Relaxed structures from a DFT study of these cases:
- MoOCl4 adsorbed on a full inhibitor layer of butanethiol (bound by BuSH → C4H9S* + ½ H2; 5.9 per nm²) on bare Mo(110)
- the reaction MoOCl4 → MoCl4* + O* at a full inhibitor layer of butanethiol (bound by BuSH → C4H9S* + ½ H2; 5.9 per nm²) on bare Mo(110)
- the reaction [C4H9S]* + MoOCl4 → Cl* + [C4H9S]MoOCl3* at a full inhibitor layer of butanethiol (bound by BuSH → C4H9S* + ½ H2; 5.9 per nm²) on bare Mo(110)
- the reaction MoOCl4 → MoOCl4* (between the inhibitors) at a full inhibitor layer of butanethiol (bound by BuSH → C4H9S* + ½ H2; 5.9 per nm²) on bare Mo(110)
- MoOCl4 adsorbed on a full inhibitor layer of butanethiol (bound by BuSH → C4H9S* + ½ H2; 5.9 per nm²), less one molecule per cell, on bare Mo(110)
- the reaction MoOCl4 → MoOCl3* + Cl* at a full inhibitor layer of butanethiol (bound by BuSH → C4H9S* + ½ H2; 5.9 per nm²), less one molecule per cell, on bare Mo(110)

They can include metastable forms and reference structures, such as a clean host or a free molecule. Learned potentials proposed many of the starting structures, and made any amorphous part.

A slab (C32ClH72Mo88S8), relaxed in r2SCAN+rVV10 with the first 44 atoms held:
201
Lattice="12.9631 0 0 -6.1003 11.8623 0 0 0 30" pbc="T T F"
Mo 6.482 0 6
Mo 9.15 0.539 6
Mo 11.819 1.078 6
Mo 1.525 1.618 6
Mo 4.194 2.157 6
Mo 6.863 2.696 6
Mo 9.532 3.235 6
Mo -0.762 3.774 6
Mo 1.906 4.314 6
Mo 4.575 4.853 6
Mo 7.244 5.392 6
Mo -3.05 5.931 6
Mo -0.381 6.47 6
Mo 2.288 7.01 6
Mo 4.957 7.549 6
Mo 7.625 8.088 6
Mo -2.669 8.627 6
Mo 0 9.166 6
Mo 2.669 9.706 6
Mo 5.338 10.245 6
Mo -4.957 10.784 6
Mo -2.288 11.323 6
Mo 0 0 8.223
Mo 2.669 0.539 8.223
Mo 5.338 1.078 8.223
Mo 8.007 1.618 8.223
Mo 10.676 2.157 8.223
Mo 0.381 2.696 8.223
Mo 3.05 3.235 8.223
Mo 5.719 3.774 8.223
Mo 8.388 4.314 8.223
Mo -1.906 4.853 8.223
Mo 0.763 5.392 8.223
Mo 3.431 5.931 8.223
Mo 6.1 6.47 8.223
Mo 8.769 7.01 8.223
Mo -1.525 7.549 8.223
Mo 1.144 8.088 8.223
Mo 3.813 8.627 8.223
Mo 6.482 9.166 8.223
Mo -3.813 9.706 8.223
Mo -1.144 10.245 8.223
Mo 1.525 10.784 8.223
Mo 4.194 11.323 8.223
Mo 9.562 3.239 10.421
Mo -0.766 3.787 10.449
Mo 1.897 4.347 10.429
Mo 9.889 5.96 10.437
Mo -0.39 6.477 10.427
Mo 4.953 7.561 10.448
Mo 2.642 9.702 10.402
Mo -2.302 11.333 10.443
Mo 0.382 11.836 10.417
Mo 9.159 0.549 10.462
Mo 11.81 1.094 10.451
Mo 1.529 1.598 10.468
Mo 4.19 2.157 10.452
Mo 6.876 2.683 10.47
Mo 4.609 4.86 10.505
Mo 7.249 5.373 10.455
Mo 2.293 6.99 10.465
Mo 7.587 8.076 10.489
Mo -2.683 8.62 10.453
Mo -0.009 9.146 10.454
Mo 5.34 10.266 10.473
Mo -4.942 10.794 10.474
Mo 5.391 1.033 12.566
Mo 8.017 1.598 12.561
Mo 0.417 2.713 12.567
Mo 3.038 3.239 12.558
Mo 8.401 4.276 12.572
Mo -1.87 4.847 12.564
Mo 1.116 8.081 12.618
Mo 3.807 8.627 12.579
Mo 6.537 9.183 12.642
Mo -3.777 9.705 12.597
Mo -1.141 10.209 12.587
Mo 1.553 10.794 12.589
Mo 4.11 11.238 12.569
Mo 0.006 0.02 12.71
Mo 10.683 2.138 12.712
Mo 0.814 5.4 12.684
Mo 3.402 5.946 12.69
Mo 8.844 7.009 12.677
Mo -1.527 7.525 12.654
Mo 2.698 0.573 12.776
Mo 5.692 3.698 12.76
Mo 6.131 6.424 12.779
S 4.172 2.127 14.355
S -1.074 3.536 14.386
S 7.026 4.873 14.428
S 5.239 8.016 14.365
S 0.35 9.654 14.436
S -4.628 11.163 14.479
Cl 11.151 0.38 14.59
S 2.165 5.21 14.717
S -2.723 6.926 14.713
H -2.605 9.234 15.494
H 2.85 10.659 15.621
H 0.481 11.68 15.634
H 2.125 7.381 15.846
H 1.137 1.144 15.932
C -2.75 8.27 15.989
C 0.726 10.664 15.957
C 1.133 0.069 16.133
C -1.666 3.634 16.145
C 1.812 6.37 16.122
C 4.003 2.522 16.165
H 10.388 3.029 16.195
H 4.05 3.613 16.183
H -1.937 4.689 16.242
H 0.725 6.376 16.246
C 5.129 7.835 16.194
C 6.984 4.614 16.254
H 2.983 2.237 16.427
H 7.286 3.57 16.372
H 5.415 6.804 16.403
H 4.071 7.96 16.427
H -3.753 8.254 16.429
H 6.976 11.638 16.39
C 2.152 10.588 16.464
H 6.034 2.006 16.627
H 5.943 4.715 16.572
H 8.918 5.467 16.596
H -0.698 8.122 16.583
H 7.019 8.764 16.643
H 0.009 10.352 16.72
H 0.37 3.533 16.83
H 5.633 9.838 16.76
H 8.378 0.813 16.922
H 7.6 6.572 16.901
H 2.33 9.618 16.947
H -2.967 11.68 16.858
C 7.913 5.53 17.023
C -1.686 8.017 17.044
C 5.973 8.819 16.972
C 5.039 1.893 17.07
H 4.876 0.814 17.157
C -0.627 3.23 17.175
H 3.59 5.778 17.172
C -3.992 11.524 17.209
H -0.606 2.14 17.278
H 4.568 11.768 17.348
C 2.512 5.837 17.362
H -1.75 6.978 17.391
H -4.089 10.453 17.401
H 2.189 4.803 17.537
C 2.406 11.724 17.454
H -1.797 9.993 17.878
C 3.782 11.684 18.102
C -1.814 8.959 18.235
H 1.634 11.7 18.231
H 2.012 1.517 18.288
H 5.159 3.617 18.351
H -0.85 4.97 18.404
H 2.517 7.706 18.433
C 1.861 0.451 18.492
C 5.013 2.536 18.457
C -0.917 3.882 18.526
C 7.952 5.163 18.505
C 5.862 8.519 18.465
H 8.313 4.133 18.605
C 2.268 6.655 18.623
H 6.186 7.487 18.643
H 3.931 10.747 18.645
H -2.799 8.82 18.696
H 0.807 0.353 18.771
H 10.013 0.643 18.813
H 11.01 3.672 18.817
H 4.807 8.556 18.759
H 4.017 2.413 18.897
H 6.934 5.166 18.915
H -3.102 6.09 18.939
H 1.201 6.637 18.863
H 0.263 8.937 18.851
H 7.069 2.108 18.985
H 7.729 9.44 19.059
H 6.327 10.497 19.212
H 1.07 3.6 19.343
C 8.836 6.099 19.316
H 8.473 7.128 19.258
C -0.728 8.768 19.282
C 6.672 9.468 19.334
H 3.798 0.061 19.389
C 6.067 1.969 19.396
H 5.924 0.897 19.551
C 0.028 3.431 19.63
H 4.15 6.178 19.588
C 2.74 0.016 19.656
H -0.742 7.751 19.684
H -0.086 2.364 19.834
C 3.079 6.139 19.805
H 2.827 5.099 20.027
H -3.578 10.85 19.952
H -0.853 9.459 20.118
H 6.034 2.455 20.374
H 8.865 5.814 20.37
H 6.594 9.21 20.392
H 2.588 0.655 20.529
H -0.154 3.973 20.56
H 2.899 6.726 20.708

A molecule (C4Cl3H9MoOS), relaxed in r2SCAN+rVV10:
19
C4Cl3H9MoOS
C 1.301 -0.303 2.336
C 1.327 0.052 0.857
C 0.578 -0.969 0.011
C 0.598 -0.678 -1.479
S -0.046 0.944 -2.006
H 0.274 -0.349 2.705
H 1.763 -1.276 2.517
H 1.837 0.436 2.933
H 2.362 0.125 0.505
H 0.88 1.039 0.706
H 1.027 -1.959 0.148
H -0.455 -1.053 0.36
H 0.014 -1.418 -2.036
H 1.622 -0.678 -1.862
Mo -2.213 1.155 -1.146
O -2.046 0.936 0.491
Cl -1.805 3.378 -1.619
Cl -4.42 1.631 -1.602
Cl -2.597 -1.012 -1.818

A slab (C32Cl4H72Mo89OS8), relaxed in r2SCAN+rVV10 with the first 44 atoms held:
206
Lattice="12.9631 0 0 -6.1003 11.8623 0 0 0 27.5" pbc="T T F"
Mo 6.482 0 6
Mo 9.15 0.539 6
Mo 11.819 1.078 6
Mo 1.525 1.618 6
Mo 4.194 2.157 6
Mo 6.863 2.696 6
Mo 9.532 3.235 6
Mo -0.762 3.774 6
Mo 1.906 4.314 6
Mo 4.575 4.853 6
Mo 7.244 5.392 6
Mo -3.05 5.931 6
Mo -0.381 6.47 6
Mo 2.288 7.01 6
Mo 4.957 7.549 6
Mo 7.625 8.088 6
Mo -2.669 8.627 6
Mo 0 9.166 6
Mo 2.669 9.706 6
Mo 5.338 10.245 6
Mo -4.957 10.784 6
Mo -2.288 11.323 6
Mo 0 0 8.223
Mo 2.669 0.539 8.223
Mo 5.338 1.078 8.223
Mo 8.007 1.618 8.223
Mo 10.676 2.157 8.223
Mo 0.381 2.696 8.223
Mo 3.05 3.235 8.223
Mo 5.719 3.774 8.223
Mo 8.388 4.314 8.223
Mo -1.906 4.853 8.223
Mo 0.763 5.392 8.223
Mo 3.431 5.931 8.223
Mo 6.1 6.47 8.223
Mo 8.769 7.01 8.223
Mo -1.525 7.549 8.223
Mo 1.144 8.088 8.223
Mo 3.813 8.627 8.223
Mo 6.482 9.166 8.223
Mo -3.813 9.706 8.223
Mo -1.144 10.245 8.223
Mo 1.525 10.784 8.223
Mo 4.194 11.323 8.223
Mo 9.137 0.513 10.44
Mo 11.811 1.099 10.402
Mo 1.556 1.621 10.445
Mo 4.184 2.166 10.448
Mo -0.756 3.756 10.445
Mo 1.896 4.347 10.432
Mo 4.589 4.853 10.436
Mo 7.262 5.373 10.434
Mo -3.048 5.925 10.434
Mo 7.598 8.109 10.412
Mo -2.663 8.601 10.395
Mo 5.343 10.214 10.448
Mo -4.944 10.794 10.427
Mo 6.5 0.013 10.505
Mo 6.851 2.7 10.494
Mo 9.508 3.212 10.491
Mo -0.401 6.479 10.461
Mo 2.287 7.026 10.458
Mo 4.964 7.536 10.477
Mo -0.006 9.191 10.46
Mo 2.668 9.703 10.456
Mo -2.273 11.351 10.493
Mo 0.02 0.029 12.541
Mo 8.741 7.042 12.513
Mo 4.283 11.363 12.52
Mo 0.324 2.739 12.613
Mo 3.048 3.211 12.557
Mo 5.762 3.815 12.585
Mo -1.898 4.856 12.557
Mo 6.098 6.529 12.611
Mo 1.119 8.067 12.571
Mo -3.78 9.684 12.562
Mo -1.25 10.17 12.552
Mo 2.605 0.543 12.745
Mo 5.344 1.031 12.743
Mo 10.673 2.103 12.657
Mo 8.412 4.366 12.718
Mo 0.812 5.366 12.702
Mo 3.436 5.861 12.666
Mo -1.543 7.488 12.725
Mo 6.544 9.272 12.723
Mo 8.049 1.668 12.767
Mo 3.875 8.583 12.779
Mo 1.631 10.813 12.864
O 2.273 9.065 13.998
S -3.085 6.057 14.338
S -4.914 10.802 14.361
S -0.236 11.229 14.417
S 9.197 0.2 14.473
S 3.675 1.94 14.47
S 5.538 7.997 14.459
S -1.145 2.934 14.585
S 7.267 3.191 14.555
Mo 2.032 7.047 14.678
Cl -0.304 7.992 14.888
Cl 3.85 5.487 15.025
Cl 0.84 5.053 15.213
H 0.444 1.595 15.677
H 11.796 0.896 15.881
C -0.588 1.817 15.938
H 9.239 3.107 15.912
H 2.163 2.922 15.986
H -2.796 7.695 16.004
H 2.58 10.293 15.981
C 8.242 3.508 16.118
C -3.082 6.645 16.096
H -1.822 11.689 16.1
C 3.003 2.252 16.181
H 8.309 4.593 16.183
C -5.088 10.891 16.214
C 2.709 11.364 16.153
C -0.748 11.508 16.172
C 5.747 8.144 16.3
H 1.198 0.071 16.448
H 5.83 0.594 16.438
H 6.517 6.14 16.384
H 8.837 6.599 16.421
H 6.636 8.755 16.426
H 6.812 10.713 16.387
H 1.747 11.802 16.412
H 2.633 1.295 16.554
H 4.661 3.546 16.63
H -1.141 5.892 16.562
H 4.862 8.685 16.642
H -4.373 8.95 16.849
H -3.162 10.212 16.899
C -2.139 5.894 17.005
C 5.917 6.81 17.012
H -1.096 9.565 17.032
H 0.582 10.003 16.999
H 4.692 11.193 16.966
H -2.444 4.848 17.092
H 4.94 6.342 17.136
Cl 2.274 7.708 17.068
C -4.221 10.007 17.083
C 3.976 2.88 17.161
C -0.417 10.412 17.166
C 3.728 11.641 17.235
H 9.993 0.856 17.341
H 7.506 1.854 17.292
C -0.677 2.498 17.292
H -0.152 3.458 17.256
C 7.624 2.94 17.379
H 11.24 2.734 17.515
H 6.623 3.356 17.517
H 4.585 2.106 17.639
H 2.729 4.533 17.73
H 0.96 1.45 18.188
C 3.21 3.678 18.217
H -1.875 7.617 18.248
H 7.534 7.486 18.264
H 12.382 0.652 18.392
C -0.097 1.632 18.403
C -2.082 6.549 18.379
C 6.568 6.985 18.382
H 3.129 9.97 18.443
H 9.472 2.831 18.484
C -4.577 10.294 18.547
H 2.404 3.059 18.626
C 8.472 3.259 18.61
C -0.518 10.945 18.595
C 3.238 11.053 18.558
H 8.615 4.344 18.678
H 7.307 10.148 18.673
H -4.397 11.356 18.744
H 0.11 11.84 18.686
H -0.033 6.012 18.81
H 6.791 5.995 18.797
H -1.543 11.287 18.794
H 2.232 11.439 18.754
H -3.066 6.483 18.86
H 4.937 4.746 18.971
H 5.46 8.757 18.978
C -1.02 5.926 19.272
C 4.102 4.154 19.353
H -1.23 4.867 19.434
C 5.692 7.76 19.359
H 0.936 9.582 19.437
H 4.739 7.25 19.51
H -4.039 8.401 19.473
H -2.754 9.6 19.494
H -0.713 9.015 19.576
C -3.832 9.465 19.579
C -0.087 9.909 19.625
H 5.144 10.992 19.607
C 4.131 11.378 19.746
C -0.221 2.255 19.785
H 0.339 3.191 19.846
H 10.308 0.595 19.9
H 7.714 1.653 19.856
C 7.854 2.737 19.899
H 4.518 3.308 19.907
H -1.263 2.482 20.025
H 6.877 3.191 20.076
H 3.549 4.779 20.056
H -0.981 6.413 20.249
H 6.18 7.879 20.329
H 0.158 1.584 20.559
H -4.125 9.76 20.589
H -0.147 10.306 20.641
H 3.735 10.936 20.663
H 8.487 2.955 20.761

A slab (C32Cl4H72Mo89OS8), relaxed in r2SCAN+rVV10 with the first 44 atoms held:
206
Lattice="12.9631 0 0 -6.1003 11.8623 0 0 0 27.5" pbc="T T F"
Mo 6.482 0 6
Mo 9.15 0.539 6
Mo 11.819 1.078 6
Mo 1.525 1.618 6
Mo 4.194 2.157 6
Mo 6.863 2.696 6
Mo 9.532 3.235 6
Mo -0.762 3.774 6
Mo 1.906 4.314 6
Mo 4.575 4.853 6
Mo 7.244 5.392 6
Mo -3.05 5.931 6
Mo -0.381 6.47 6
Mo 2.288 7.01 6
Mo 4.957 7.549 6
Mo 7.625 8.088 6
Mo -2.669 8.627 6
Mo 0 9.166 6
Mo 2.669 9.706 6
Mo 5.338 10.245 6
Mo -4.957 10.784 6
Mo -2.288 11.323 6
Mo 0 0 8.223
Mo 2.669 0.539 8.223
Mo 5.338 1.078 8.223
Mo 8.007 1.618 8.223
Mo 10.676 2.157 8.223
Mo 0.381 2.696 8.223
Mo 3.05 3.235 8.223
Mo 5.719 3.774 8.223
Mo 8.388 4.314 8.223
Mo -1.906 4.853 8.223
Mo 0.763 5.392 8.223
Mo 3.431 5.931 8.223
Mo 6.1 6.47 8.223
Mo 8.769 7.01 8.223
Mo -1.525 7.549 8.223
Mo 1.144 8.088 8.223
Mo 3.813 8.627 8.223
Mo 6.482 9.166 8.223
Mo -3.813 9.706 8.223
Mo -1.144 10.245 8.223
Mo 1.525 10.784 8.223
Mo 4.194 11.323 8.223
Mo 9.132 0.514 10.436
Mo 11.806 1.103 10.393
Mo 1.551 1.624 10.436
Mo 4.186 2.17 10.439
Mo 1.892 4.35 10.439
Mo 4.576 4.865 10.42
Mo 7.261 5.375 10.428
Mo -3.045 5.931 10.442
Mo 7.599 8.104 10.416
Mo -2.663 8.599 10.404
Mo 5.347 10.213 10.429
Mo -4.934 10.796 10.416
Mo 6.499 0.011 10.503
Mo 6.844 2.704 10.462
Mo 9.524 3.228 10.519
Mo -0.76 3.763 10.471
Mo -0.412 6.463 10.501
Mo 2.282 7.024 10.472
Mo 4.964 7.534 10.477
Mo 0 9.189 10.464
Mo 2.669 9.697 10.459
Mo -2.268 11.352 10.492
Mo 0.026 0.017 12.522
Mo 5.755 3.826 12.549
Mo 8.743 7.019 12.519
Mo -1.255 10.168 12.547
Mo 4.297 11.342 12.49
Mo 0.376 2.693 12.592
Mo 3.069 3.221 12.555
Mo 6.093 6.535 12.624
Mo 1.122 8.078 12.591
Mo -3.777 9.682 12.561
Mo 2.619 0.545 12.733
Mo 8.011 1.698 12.735
Mo 10.652 2.081 12.672
Mo 8.382 4.363 12.677
Mo -1.867 4.778 12.741
Mo 3.444 5.873 12.686
Mo -1.531 7.474 12.732
Mo 6.544 9.256 12.656
Mo 5.347 1.038 12.753
Mo 0.849 5.359 12.756
Mo 3.861 8.607 12.779
Mo 1.638 10.812 12.888
O 2.294 9.075 14.023
S -4.878 10.912 14.34
S 9.2 0.318 14.376
S -3.03 6.219 14.386
S -0.224 11.234 14.402
S 3.677 1.951 14.457
S -1.116 3.051 14.478
S 7.117 3.227 14.52
S 5.602 8.044 14.458
Mo 2.051 7.056 14.703
Cl -0.26 8.012 14.876
Cl 3.939 5.581 15.068
Cl 0.925 5.033 15.285
H 11.486 1.209 15.906
H 9.013 3.827 15.859
H 7.745 5.052 15.922
H 2.082 2.73 15.99
C 7.944 3.982 16.011
H -2.72 7.925 16
H 7.317 8.397 16.029
C 11.443 2.279 16.118
C -2.997 6.874 16.121
C -5.228 11.227 16.135
H -1.689 11.855 16.123
C 8.909 0.138 16.2
H 0.858 0.453 16.214
C 2.971 2.12 16.163
C 6.242 8.271 16.176
C -0.632 11.599 16.158
H 10.404 2.547 16.31
H 6.713 10.876 16.27
H 1.764 11.719 16.277
H 6.02 0.655 16.375
H 3.556 9.996 16.378
H 2.678 1.12 16.477
H 8.925 6.821 16.452
H 5.813 9.207 16.533
H 9.044 1.129 16.635
H -1.067 6.084 16.604
H 6.206 6.187 16.741
H 4.74 11.254 16.77
H 4.16 3.757 16.884
C 3.687 10.967 16.866
C -2.062 6.139 17.049
H -4.26 9.5 16.983
H 0.593 9.991 16.962
H -3.261 10.932 16.977
H 0.397 2.412 17.094
Cl 2.187 7.698 17.107
H -1.122 9.735 17.101
C -4.287 10.584 17.131
C 3.877 2.75 17.196
H -2.41 5.11 17.179
C 5.934 7.161 17.161
C -0.35 10.508 17.17
H 4.796 2.168 17.302
H 7.4 2.332 17.288
C -0.65 2.641 17.305
C 7.469 3.425 17.34
H 4.857 7.126 17.35
H -0.69 3.715 17.505
H 6.46 3.786 17.557
H 9.441 3.532 18.178
H -1.637 7.868 18.231
H 11.944 0.778 18.317
H 7.772 7.254 18.286
C 3.303 10.857 18.341
H 2.227 3.377 18.423
C -1.973 6.84 18.4
H 2.281 10.48 18.393
C 11.852 1.848 18.531
C 3.152 2.804 18.539
C 8.423 3.81 18.47
C 6.7 7.404 18.462
H 8.435 4.899 18.587
C -4.741 10.897 18.553
C -0.317 11.104 18.577
H 0.491 11.845 18.624
H 1.381 0.119 18.703
H 10.782 2.024 18.694
H 4.212 8.936 18.691
H 7.173 10.604 18.654
H 2.856 1.785 18.819
H 6.591 8.452 18.755
H -1.241 11.669 18.761
H 3.299 11.857 18.793
H -0.019 6.066 18.905
H -2.97 6.908 18.854
C 4.207 9.932 19.137
H 5.231 10.311 19.165
H 6.288 5.462 19.327
H 4.251 4.446 19.41
C -1.015 6.14 19.351
H 0.749 9.423 19.441
H -3.931 9.122 19.495
C 3.998 3.411 19.645
H -1.37 5.131 19.575
C 6.227 6.516 19.601
C -3.914 10.207 19.625
H -2.873 10.527 19.585
H 0.716 1.969 19.701
H 8.072 2.054 19.689
H -0.982 9.387 19.728
C -0.118 10.051 19.66
C -0.349 2.181 19.806
H 4.93 2.854 19.771
C 8.085 3.143 19.795
H 5.184 6.732 19.848
H -0.443 3.239 20.059
H 7.103 3.45 20.158
H 3.863 9.836 20.169
H -0.922 6.677 20.297
H 6.827 6.663 20.502
H -0.724 1.598 20.65
H 3.472 3.405 20.602
H 8.818 3.395 20.564
H -4.293 10.432 20.624
H 0.027 10.511 20.64

A slab (C32H72Mo88S8), relaxed in r2SCAN+rVV10 with the first 44 atoms held:
200
Lattice="12.9631 0 0 -6.1003 11.8623 0 0 0 27.5" pbc="T T F"
Mo 6.482 0 6
Mo 9.15 0.539 6
Mo 11.819 1.078 6
Mo 1.525 1.618 6
Mo 4.194 2.157 6
Mo 6.863 2.696 6
Mo 9.532 3.235 6
Mo -0.762 3.774 6
Mo 1.906 4.314 6
Mo 4.575 4.853 6
Mo 7.244 5.392 6
Mo -3.05 5.931 6
Mo -0.381 6.47 6
Mo 2.288 7.01 6
Mo 4.957 7.549 6
Mo 7.625 8.088 6
Mo -2.669 8.627 6
Mo 0 9.166 6
Mo 2.669 9.706 6
Mo 5.338 10.245 6
Mo -4.957 10.784 6
Mo -2.288 11.323 6
Mo 0 0 8.223
Mo 2.669 0.539 8.223
Mo 5.338 1.078 8.223
Mo 8.007 1.618 8.223
Mo 10.676 2.157 8.223
Mo 0.381 2.696 8.223
Mo 3.05 3.235 8.223
Mo 5.719 3.774 8.223
Mo 8.388 4.314 8.223
Mo -1.906 4.853 8.223
Mo 0.763 5.392 8.223
Mo 3.431 5.931 8.223
Mo 6.1 6.47 8.223
Mo 8.769 7.01 8.223
Mo -1.525 7.549 8.223
Mo 1.144 8.088 8.223
Mo 3.813 8.627 8.223
Mo 6.482 9.166 8.223
Mo -3.813 9.706 8.223
Mo -1.144 10.245 8.223
Mo 1.525 10.784 8.223
Mo 4.194 11.323 8.223
Mo 9.145 0.526 10.44
Mo 11.804 1.104 10.408
Mo 1.89 4.35 10.427
Mo 4.551 4.876 10.439
Mo 7.26 5.373 10.42
Mo -2.666 8.609 10.415
Mo 2.68 9.717 10.437
Mo 5.368 10.216 10.429
Mo -4.947 10.778 10.437
Mo 6.506 0.008 10.515
Mo 1.548 1.614 10.451
Mo 4.183 2.16 10.459
Mo 6.826 2.702 10.452
Mo 9.534 3.227 10.512
Mo -0.77 3.758 10.452
Mo -3.052 5.932 10.455
Mo -0.398 6.455 10.47
Mo 2.281 7.032 10.463
Mo 4.967 7.554 10.462
Mo 7.614 8.079 10.457
Mo 0.026 9.18 10.468
Mo -2.265 11.343 10.495
Mo 4.253 11.319 12.524
Mo 6.844 11.853 12.531
Mo 0.386 2.735 12.566
Mo 3.077 3.267 12.603
Mo 5.72 3.829 12.613
Mo 8.352 4.336 12.609
Mo 0.832 5.433 12.587
Mo 3.4 5.902 12.628
Mo 6.095 6.477 12.605
Mo 8.759 6.978 12.615
Mo -1.457 7.573 12.629
Mo 1.165 8.101 12.591
Mo 3.794 8.621 12.596
Mo -3.795 9.661 12.568
Mo -1.227 10.142 12.613
Mo 2.572 0.505 12.738
Mo 8.014 1.727 12.726
Mo 10.683 2.132 12.683
Mo 6.492 9.187 12.72
Mo 5.332 1.052 12.776
Mo -1.937 4.85 12.755
Mo 1.561 10.813 12.784
S 9.15 0.336 14.358
S 3.621 1.881 14.434
S -2.616 6.503 14.443
S 5.278 7.792 14.433
S -5.005 10.817 14.356
S -0.178 11.203 14.429
S -0.989 3.272 14.474
S 7.131 3.255 14.546
H -0.095 5.763 15.627
H -0.067 7.508 15.556
H 9.121 4.055 15.666
H 7.8 5.217 15.8
H 7.211 7.992 15.765
H 11.692 1.377 15.891
C 8.06 4.16 15.902
H 1.963 2.465 15.986
C 6.155 8.037 16.049
C 2.982 2.104 16.149
C 11.5 2.44 16.064
H -1.742 11.633 16.128
C 8.928 0.179 16.19
H 0.955 0.406 16.246
H 10.424 2.584 16.163
C -1.941 6.69 16.175
C -0.429 6.665 16.159
C -5.268 11.186 16.167
C -0.661 11.512 16.18
H 6.642 10.956 16.341
H 7.853 0.172 16.355
H 5.874 0.623 16.43
H 3.879 4.031 16.433
H 5.917 9.05 16.375
H 3.034 9.907 16.352
H 4.544 10.788 16.428
H -2.346 7.638 16.543
H 2.944 1.125 16.63
H 9.339 1.086 16.632
H -2.369 5.869 16.759
H 5.927 6.015 16.764
H 2.129 7.435 16.809
C 3.499 10.812 16.759
H 2.032 5.686 16.911
H -3.32 10.652 16.91
C 3.799 3.077 16.968
H -4.489 9.354 16.966
H 0.742 10.071 16.978
H 4.819 2.695 17.08
H 0.346 2.984 17.094
C 5.841 7.04 17.144
H -0.936 9.577 17.062
C -4.372 10.43 17.122
H 7.694 2.489 17.197
C -0.271 10.44 17.176
C -0.732 2.964 17.282
C 7.716 3.583 17.265
C 1.738 6.611 17.415
H 6.702 3.886 17.549
H -1.027 4.002 17.47
C 0.222 6.7 17.536
H 4.807 7.165 17.484
H 9.721 3.787 18.005
H 7.827 7.012 17.95
H -0.06 7.619 18.058
H 2.165 3.711 18.21
H -0.15 5.872 18.152
H 12.307 1.09 18.328
C 3.161 3.274 18.34
C 6.82 7.278 18.295
C 3.428 10.836 18.286
C 8.704 3.982 18.358
H 2.224 6.635 18.394
C -1.025 2.106 18.511
H 8.65 5.06 18.538
H 6.858 8.354 18.497
H 10.854 2.015 18.634
H 3.397 8.696 18.617
C -4.699 10.781 18.574
C -0.356 10.997 18.597
H 2.389 10.991 18.592
H 5.009 9.405 18.661
H 7.19 10.63 18.741
H 3.983 11.706 18.651
H 0.351 11.832 18.689
H -4.52 11.851 18.736
H 3.007 2.294 18.81
H 4.162 5.131 18.786
H -1.348 11.44 18.751
C 3.966 9.572 18.937
C 3.989 4.161 19.252
H 6.477 5.47 19.445
H -4.077 8.893 19.443
H 8.537 2.143 19.49
H 4.964 3.709 19.452
H 0.92 9.52 19.545
H -2.833 10.136 19.464
C 6.498 6.55 19.589
H -0.796 9.141 19.632
C -3.903 9.962 19.581
H 0.672 2.711 19.721
C 8.461 3.222 19.656
C -0.073 9.959 19.673
C -0.416 2.661 19.791
H -0.782 3.672 19.989
H 5.52 6.85 19.972
H 3.914 9.629 20.026
H 7.463 3.422 20.052
H 3.496 4.332 20.212
H 9.186 3.494 20.426
H 7.241 6.77 20.359
H -4.173 10.219 20.607
H -0.667 2.039 20.652
H -0.122 10.395 20.673
